Relaxed structures from a DFT study of the reaction SiH4(g) → SiH3* + H* (dissociative adsorption) at the two atoms of one dimer (bare Si and bare Si) on clean Si(001)-2×1, with one Ge atom just under the site

They can include metastable forms and reference structures, such as a clean host or a free molecule. Learned potentials proposed many of the starting structures, and made any amorphous part.

A slab (GeH36Si112), relaxed in r2SCAN+rVV10 with the first 64 atoms held:
149
Lattice="15.3748 0 0 0 15.3748 0 0 0 25" pbc="T T F"
H 1.922 0.789 6
H 5.766 0.789 6
H 9.609 0.789 6
H 13.453 0.789 6
H 1.922 3.055 6
H 5.766 3.055 6
H 9.609 3.055 6
H 13.453 3.055 6
H 1.922 4.633 6
H 5.766 4.633 6
H 9.609 4.633 6
H 13.453 4.633 6
H 1.922 6.899 6
H 5.766 6.899 6
H 9.609 6.899 6
H 13.453 6.899 6
H 1.922 8.476 6
H 5.766 8.476 6
H 9.609 8.476 6
H 13.453 8.476 6
H 1.922 10.742 6
H 5.766 10.742 6
H 9.609 10.742 6
H 13.453 10.742 6
H 1.922 12.32 6
H 5.766 12.32 6
H 9.609 12.32 6
H 13.453 12.32 6
H 1.922 14.586 6
H 5.766 14.586 6
H 9.609 14.586 6
H 13.453 14.586 6
Si 1.922 1.922 6.968
Si 5.766 1.922 6.968
Si 9.609 1.922 6.968
Si 13.453 1.922 6.968
Si 1.922 5.766 6.968
Si 5.766 5.766 6.968
Si 9.609 5.766 6.968
Si 13.453 5.766 6.968
Si 1.922 9.609 6.968
Si 5.766 9.609 6.968
Si 9.609 9.609 6.968
Si 13.453 9.609 6.968
Si 1.922 13.453 6.968
Si 5.766 13.453 6.968
Si 9.609 13.453 6.968
Si 13.453 13.453 6.968
Si 0 1.922 8.327
Si 3.844 1.922 8.327
Si 7.687 1.922 8.327
Si 11.531 1.922 8.327
Si 0 5.766 8.327
Si 3.844 5.766 8.327
Si 7.687 5.766 8.327
Si 11.531 5.766 8.327
Si 0 9.609 8.327
Si 3.844 9.609 8.327
Si 7.687 9.609 8.327
Si 11.531 9.609 8.327
Si 0 13.453 8.327
Si 3.844 13.453 8.327
Si 7.687 13.453 8.327
Si 11.531 13.453 8.327
Si 3.862 0 9.686
Si 7.627 0 9.683
Si 11.549 0 9.685
Si 15.311 0 9.682
Si 3.904 3.842 9.68
Si 7.671 3.842 9.684
Si 11.591 3.844 9.686
Si 15.354 3.844 9.687
Si 3.859 7.689 9.683
Si 7.623 7.687 9.68
Si 11.547 7.688 9.684
Si 15.309 7.688 9.68
Si 3.91 11.53 9.683
Si 7.674 11.533 9.683
Si 11.594 11.53 9.684
Si 15.359 11.531 9.687
Si 1.891 0 10.941
Si 9.583 0 10.943
Si 1.95 3.844 10.941
Si 9.635 3.844 10.946
Si 1.889 7.688 10.936
Si 9.577 7.686 10.937
Si 1.955 11.53 10.942
Si 9.638 11.529 10.944
Si 5.74 0 11.143
Si 13.426 0 11.142
Si 5.792 3.838 11.133
Si 13.477 3.847 11.148
Si 5.735 7.69 11.137
Si 13.425 7.688 11.14
Si 5.799 11.53 11.139
Si 13.482 11.531 11.145
Si 1.925 1.922 12.269
Si 9.614 1.92 12.273
Si 1.913 5.769 12.266
Si 9.616 5.766 12.259
Si 1.927 9.605 12.269
Si 9.609 9.607 12.262
Si 1.926 13.452 12.269
Si 9.614 13.453 12.27
Si 5.743 5.76 12.525
Si 5.785 9.611 12.548
Si 5.774 13.451 12.548
Si 5.773 1.923 12.552
Si 13.453 1.92 12.553
Si 13.445 5.773 12.557
Si 13.453 9.607 12.552
Si 13.454 13.454 12.553
Si 0.108 1.813 13.804
Si 7.801 1.809 13.807
Si 3.743 2.031 13.801
Si 11.429 2.032 13.812
Si 3.735 5.651 13.789
Si 11.399 5.681 13.782
Si 0.104 5.875 13.806
Ge 7.769 5.888 13.841
Si 0.111 9.5 13.805
Si 7.807 9.497 13.811
Si 3.755 9.722 13.794
Si 11.408 9.705 13.775
Si 3.746 13.346 13.801
Si 11.428 13.349 13.81
Si 0.109 13.559 13.805
Si 7.799 13.557 13.804
Si 2.866 0 14.538
Si 10.535 0.002 14.544
Si 0.992 3.843 14.535
Si 2.889 7.69 14.524
Si 0.997 11.531 14.535
Si 8.687 11.527 14.523
Si 8.693 3.828 14.552
Si 10.6 7.701 14.702
Si 10.909 11.516 15.246
Si 0.642 -0.001 15.258
Si 3.215 3.846 15.258
Si 10.921 3.862 15.253
Si 0.669 7.688 15.256
Si 3.222 11.53 15.257
Si 8.311 15.369 15.265
Si 8.286 7.732 15.363
H 13.278 6.454 16.239
H 13.279 8.945 16.247
H 11.215 7.699 16.394
Si 12.725 7.698 16.801
H 12.674 7.693 18.279

A slab (GeH36Si112), relaxed in r2SCAN+rVV10 with the first 64 atoms held:
149
Lattice="15.3748 0 0 0 15.3748 0 0 0 25" pbc="T T F"
H 1.922 0.789 6
H 5.766 0.789 6
H 9.609 0.789 6
H 13.453 0.789 6
H 1.922 3.055 6
H 5.766 3.055 6
H 9.609 3.055 6
H 13.453 3.055 6
H 1.922 4.633 6
H 5.766 4.633 6
H 9.609 4.633 6
H 13.453 4.633 6
H 1.922 6.899 6
H 5.766 6.899 6
H 9.609 6.899 6
H 13.453 6.899 6
H 1.922 8.476 6
H 5.766 8.476 6
H 9.609 8.476 6
H 13.453 8.476 6
H 1.922 10.742 6
H 5.766 10.742 6
H 9.609 10.742 6
H 13.453 10.742 6
H 1.922 12.32 6
H 5.766 12.32 6
H 9.609 12.32 6
H 13.453 12.32 6
H 1.922 14.586 6
H 5.766 14.586 6
H 9.609 14.586 6
H 13.453 14.586 6
Si 1.922 1.922 6.968
Si 5.766 1.922 6.968
Si 9.609 1.922 6.968
Si 13.453 1.922 6.968
Si 1.922 5.766 6.968
Si 5.766 5.766 6.968
Si 9.609 5.766 6.968
Si 13.453 5.766 6.968
Si 1.922 9.609 6.968
Si 5.766 9.609 6.968
Si 9.609 9.609 6.968
Si 13.453 9.609 6.968
Si 1.922 13.453 6.968
Si 5.766 13.453 6.968
Si 9.609 13.453 6.968
Si 13.453 13.453 6.968
Si 0 1.922 8.327
Si 3.844 1.922 8.327
Si 7.687 1.922 8.327
Si 11.531 1.922 8.327
Si 0 5.766 8.327
Si 3.844 5.766 8.327
Si 7.687 5.766 8.327
Si 11.531 5.766 8.327
Si 0 9.609 8.327
Si 3.844 9.609 8.327
Si 7.687 9.609 8.327
Si 11.531 9.609 8.327
Si 0 13.453 8.327
Si 3.844 13.453 8.327
Si 7.687 13.453 8.327
Si 11.531 13.453 8.327
Si 3.862 0 9.686
Si 7.626 0 9.683
Si 11.549 0 9.685
Si 15.312 0 9.682
Si 3.905 3.842 9.68
Si 7.67 3.843 9.686
Si 11.591 3.844 9.684
Si 15.355 3.843 9.685
Si 3.858 7.689 9.684
Si 7.623 7.687 9.682
Si 11.546 7.688 9.684
Si 15.309 7.688 9.68
Si 3.911 11.53 9.683
Si 7.672 11.532 9.685
Si 11.594 11.531 9.683
Si 15.36 11.532 9.685
Si 1.892 0 10.94
Si 9.582 -0.001 10.943
Si 1.951 3.843 10.939
Si 9.636 3.844 10.946
Si 1.888 7.688 10.938
Si 9.578 7.686 10.94
Si 1.956 11.531 10.94
Si 9.639 11.529 10.944
Si 5.74 0 11.143
Si 13.426 0 11.141
Si 5.79 3.841 11.138
Si 13.479 3.845 11.144
Si 5.734 7.69 11.139
Si 13.425 7.688 11.14
Si 5.797 11.528 11.143
Si 13.483 11.534 11.14
Si 1.925 1.922 12.267
Si 9.613 1.92 12.272
Si 1.911 5.767 12.264
Si 9.62 5.764 12.262
Si 1.925 9.609 12.267
Si 9.612 9.608 12.265
Si 1.927 13.453 12.268
Si 9.614 13.452 12.27
Si 5.737 5.765 12.534
Si 13.456 9.611 12.546
Si 5.771 13.451 12.549
Si 5.77 1.923 12.552
Si 13.455 1.92 12.55
Si 13.448 5.768 12.551
Si 5.777 9.607 12.556
Si 13.456 13.455 12.551
Si 0.109 1.814 13.802
Si 7.799 1.809 13.806
Si 3.742 2.031 13.803
Si 11.431 2.029 13.808
Si 3.724 5.659 13.799
Si 11.41 5.67 13.783
Si 0.1 5.873 13.802
Ge 7.77 5.885 13.843
Si 0.107 9.503 13.801
Si 7.808 9.501 13.811
Si 3.742 9.714 13.802
Si 11.418 9.716 13.776
Si 3.744 13.345 13.802
Si 11.43 13.35 13.807
Si 0.11 13.559 13.803
Si 7.798 13.558 13.804
Si 2.864 0 14.537
Si 10.538 0.002 14.542
Si 0.99 3.844 14.534
Si 2.849 7.69 14.539
Si 0.995 11.53 14.535
Si 8.688 11.531 14.524
Si 8.695 3.825 14.554
Si 10.623 7.701 14.679
Si 10.911 11.523 15.248
Si 0.639 -0.001 15.257
Si 3.213 3.845 15.261
Si 10.924 3.853 15.254
Si 0.622 7.688 15.262
Si 8.315 7.733 15.346
Si 3.219 11.53 15.259
Si 8.312 15.37 15.262
H 11.561 7.713 16.208
Si 11.105 7.638 17.689
H 10.325 6.398 17.844
H 10.347 8.87 17.966
H 12.405 7.589 18.396

A slab (GeH36Si112), relaxed in r2SCAN+rVV10 with the first 64 atoms held:
149
Lattice="15.3748 0 0 0 15.3748 0 0 0 25" pbc="T T F"
H 1.922 0.789 6
H 5.766 0.789 6
H 9.609 0.789 6
H 13.453 0.789 6
H 1.922 3.055 6
H 5.766 3.055 6
H 9.609 3.055 6
H 13.453 3.055 6
H 1.922 4.633 6
H 5.766 4.633 6
H 9.609 4.633 6
H 13.453 4.633 6
H 1.922 6.899 6
H 5.766 6.899 6
H 9.609 6.899 6
H 13.453 6.899 6
H 1.922 8.476 6
H 5.766 8.476 6
H 9.609 8.476 6
H 13.453 8.476 6
H 1.922 10.742 6
H 5.766 10.742 6
H 9.609 10.742 6
H 13.453 10.742 6
H 1.922 12.32 6
H 5.766 12.32 6
H 9.609 12.32 6
H 13.453 12.32 6
H 1.922 14.586 6
H 5.766 14.586 6
H 9.609 14.586 6
H 13.453 14.586 6
Si 1.922 1.922 6.968
Si 5.766 1.922 6.968
Si 9.609 1.922 6.968
Si 13.453 1.922 6.968
Si 1.922 5.766 6.968
Si 5.766 5.766 6.968
Si 9.609 5.766 6.968
Si 13.453 5.766 6.968
Si 1.922 9.609 6.968
Si 5.766 9.609 6.968
Si 9.609 9.609 6.968
Si 13.453 9.609 6.968
Si 1.922 13.453 6.968
Si 5.766 13.453 6.968
Si 9.609 13.453 6.968
Si 13.453 13.453 6.968
Si 0 1.922 8.327
Si 3.844 1.922 8.327
Si 7.687 1.922 8.327
Si 11.531 1.922 8.327
Si 0 5.766 8.327
Si 3.844 5.766 8.327
Si 7.687 5.766 8.327
Si 11.531 5.766 8.327
Si 0 9.609 8.327
Si 3.844 9.609 8.327
Si 7.687 9.609 8.327
Si 11.531 9.609 8.327
Si 0 13.453 8.327
Si 3.844 13.453 8.327
Si 7.687 13.453 8.327
Si 11.531 13.453 8.327
Si 3.862 0 9.685
Si 7.626 0.001 9.682
Si 11.549 0 9.684
Si 15.312 0 9.682
Si 3.906 3.843 9.68
Si 7.671 3.844 9.686
Si 11.591 3.844 9.685
Si 15.356 3.843 9.685
Si 3.859 7.689 9.684
Si 7.623 7.687 9.682
Si 11.546 7.688 9.684
Si 15.309 7.688 9.68
Si 3.91 11.53 9.683
Si 7.672 11.531 9.685
Si 11.593 11.53 9.684
Si 15.359 11.532 9.686
Si 1.891 0 10.941
Si 9.581 0.001 10.941
Si 1.952 3.843 10.939
Si 9.637 3.845 10.949
Si 1.888 7.689 10.937
Si 9.577 7.686 10.94
Si 1.955 11.53 10.941
Si 9.638 11.528 10.945
Si 5.739 0 11.142
Si 13.426 0 11.141
Si 5.792 3.841 11.138
Si 13.479 3.844 11.143
Si 5.734 7.69 11.139
Si 13.425 7.688 11.138
Si 5.797 11.526 11.143
Si 13.482 11.534 11.141
Si 1.925 1.922 12.268
Si 9.613 1.92 12.272
Si 1.913 5.767 12.263
Si 9.618 5.767 12.265
Si 1.924 9.607 12.268
Si 9.609 9.607 12.266
Si 1.926 13.453 12.268
Si 9.611 13.454 12.267
Si 5.74 5.765 12.535
Si 13.45 5.769 12.548
Si 13.455 9.61 12.546
Si 5.77 13.451 12.547
Si 5.771 1.923 12.552
Si 13.454 1.92 12.552
Si 5.779 9.605 12.557
Si 13.455 13.456 12.551
Si 0.108 1.812 13.803
Si 7.799 1.809 13.806
Si 3.742 2.031 13.802
Si 11.43 2.031 13.81
Si 3.726 5.657 13.797
Si 11.414 5.672 13.78
Si 0.102 5.871 13.799
Ge 7.77 5.89 13.85
Si 0.106 9.5 13.803
Si 7.808 9.493 13.817
Si 3.744 9.713 13.802
Si 11.417 9.712 13.775
Si 3.744 13.344 13.801
Si 11.427 13.356 13.803
Si 0.109 13.559 13.803
Si 7.796 13.559 13.801
Si 2.867 -0.001 14.537
Si 10.532 0.006 14.542
Si 0.991 3.842 14.533
Si 2.855 7.687 14.538
Si 0.994 11.529 14.535
Si 8.681 11.529 14.519
Si 8.695 3.827 14.552
Si 10.617 7.699 14.676
Si 10.902 11.528 15.238
Si 3.214 3.845 15.261
Si 10.923 3.859 15.252
Si 0.628 7.684 15.261
Si 3.218 11.529 15.258
Si 0.643 15.373 15.256
Si 8.307 15.369 15.264
Si 8.316 7.733 15.366
H 11.449 7.502 16.283
H 13.201 9.137 16.672
Si 12.195 8.31 17.366
H 11.167 9.097 18.072
H 12.798 7.255 18.207
